Relaxed structures: Rh(111) on Li-ended LiAlO2(101) (γ-LiAlO2 structure)

The metal film is strained to fit the substrate, and the learned potential PET-MAD placed it. DFT then relaxed the substrate's upper half and the film's two nearest planes, with the rest of the film rigid.

The substrate's slab alone (24 Al, 24 Li and 48 O atoms), relaxed in r2SCAN+rVV10:
96
Lattice="-8.0807 5.1427 0 -8.0807 -5.1427 0 0 0 30.8341" pbc="T T F"
O -13.043 1.299 5.5
O -4.962 1.299 5.5
O -7.016 -0.831 5.919
O -7.016 4.312 5.919
Al -14.522 0.74 6.029
Al -6.441 0.74 6.029
O -10.341 0.896 6.5
O -2.26 0.896 6.5
Al -11.905 1.706 6.714
Al -3.824 1.706 6.714
Al -10.308 -0.763 6.811
Al -2.227 -0.763 6.811
O -11.701 -1.706 6.876
O -3.62 -1.706 6.876
O -7.287 -3.451 7.191
O -7.287 1.692 7.191
Al -7.358 -1.701 7.348
Al -7.358 3.442 7.348
Li -9.127 -3.544 7.747
O -9.054 -1.447 7.739
Li -9.127 1.598 7.747
O -9.054 3.696 7.739
O -12.467 1.087 8.312
O -4.386 1.087 8.312
Li -12.678 -0.965 8.351
Li -4.598 -0.965 8.351
O -6.369 -1.463 8.8
O -6.369 3.68 8.8
Li -6.155 -3.502 8.861
Li -6.155 1.641 8.861
O -9.837 -3.651 9.534
Li -9.802 -1.612 9.482
O -9.837 1.491 9.534
Li -9.802 3.531 9.482
Al -11.473 0.911 9.765
Al -3.392 0.911 9.765
O -11.474 -0.849 9.971
O -3.394 -0.849 9.971
O -7.113 -4.277 10.343
O -7.113 0.866 10.343
Al -6.919 -0.89 10.374
Al -6.919 4.253 10.374
Al -8.608 -3.472 10.778
O -8.402 -1.718 10.824
Al -8.608 1.671 10.778
O -8.402 3.424 10.824
O -12.164 1.718 11.161
O -4.083 1.718 11.161
Al -12.158 -1.671 11.372
Al -4.077 -1.671 11.372
O -13.781 -1.07 11.632
O -5.7 -1.07 11.632
Li -13.807 0.958 11.82
Li -5.726 0.958 11.82
O -9.173 -4.061 12.339
O -9.173 1.082 12.339
Li -9.32 -0.981 12.364
Li -9.32 4.162 12.364
O -11.13 -1.491 12.788
O -3.049 -1.491 12.788
Li -10.982 1.602 12.802
Li -2.901 1.602 12.802
Li -6.485 -1.635 13.284
Li -6.485 3.508 13.284
O -6.515 -3.622 13.47
O -6.515 1.521 13.47
Al -8.129 -4.25 13.749
Al -8.129 0.892 13.749
O -8.104 -0.868 13.953
O -8.104 4.275 13.953
Al -11.65 -0.913 14.365
Al -3.57 -0.913 14.365
O -11.921 0.854 14.357
O -3.84 0.854 14.357
O -13.153 -1.702 14.791
O -5.072 -1.702 14.791
Al -13.419 1.693 14.799
Al -5.338 1.693 14.799
O -8.83 -3.475 15.19
O -8.83 1.667 15.19
Al -8.762 -1.693 15.406
Al -8.762 3.45 15.406
O -10.385 -1.042 15.564
O -2.304 -1.042 15.564
Li -10.483 0.901 15.626
Li -2.402 0.902 15.626
Li -14.127 -0.655 15.964
Li -6.046 -0.655 15.964
O -14.105 1.15 16.298
O -6.025 1.15 16.298
Li -7.811 -4.548 16.524
Li -7.811 0.594 16.524
O -7.668 -1.269 16.696
O -7.668 3.874 16.696
Li -6.571 -2.573 17.267
Li -6.571 2.57 17.267

The strained film alone (52 Rh atoms), relaxed in r2SCAN+rVV10:
52
Lattice="-8.0807 5.1427 0 -8.0807 -5.1427 0 0 0 30.8341" pbc="T T F"
Rh -8.333 -4.948 19.655
Rh -6.468 -2.97 19.655
Rh -8.954 -2.178 19.655
Rh -11.441 -1.387 19.655
Rh -4.603 -0.992 19.655
Rh -13.927 -0.596 19.655
Rh -7.09 -0.201 19.655
Rh -9.576 0.591 19.655
Rh -2.738 0.986 19.655
Rh -12.062 1.382 19.655
Rh -5.225 1.777 19.655
Rh -7.711 2.569 19.655
Rh -10.198 3.36 19.655
Rh -9.318 -3.713 21.787
Rh -4.967 -2.526 21.787
Rh -7.453 -1.735 21.787
Rh -9.94 -0.944 21.787
Rh -3.102 -0.548 21.787
Rh -12.426 -0.153 21.787
Rh -5.589 0.243 21.787
Rh -14.913 0.638 21.787
Rh -8.075 1.034 21.787
Rh -10.561 1.825 21.787
Rh -3.724 2.221 21.787
Rh -6.21 3.012 21.787
Rh -8.697 3.803 21.787
Rh -7.821 -3.28 23.919
Rh -10.308 -2.488 23.919
Rh -3.47 -2.093 23.919
Rh -12.794 -1.697 23.919
Rh -5.957 -1.302 23.919
Rh -8.443 -0.511 23.919
Rh -1.605 -0.115 23.919
Rh -10.929 0.281 23.919
Rh -4.092 0.676 23.919
Rh -13.416 1.072 23.919
Rh -6.578 1.468 23.919
Rh -9.065 2.259 23.919
Rh -7.2 4.237 23.919
Rh -8.236 -4.862 26.106
Rh -6.371 -2.884 26.106
Rh -8.857 -2.093 26.106
Rh -11.344 -1.302 26.106
Rh -4.506 -0.906 26.106
Rh -13.83 -0.51 26.106
Rh -6.993 -0.115 26.106
Rh -9.479 0.676 26.106
Rh -2.642 1.072 26.106
Rh -11.965 1.467 26.106
Rh -5.128 1.863 26.106
Rh -7.614 2.654 26.106
Rh -10.101 3.445 26.106
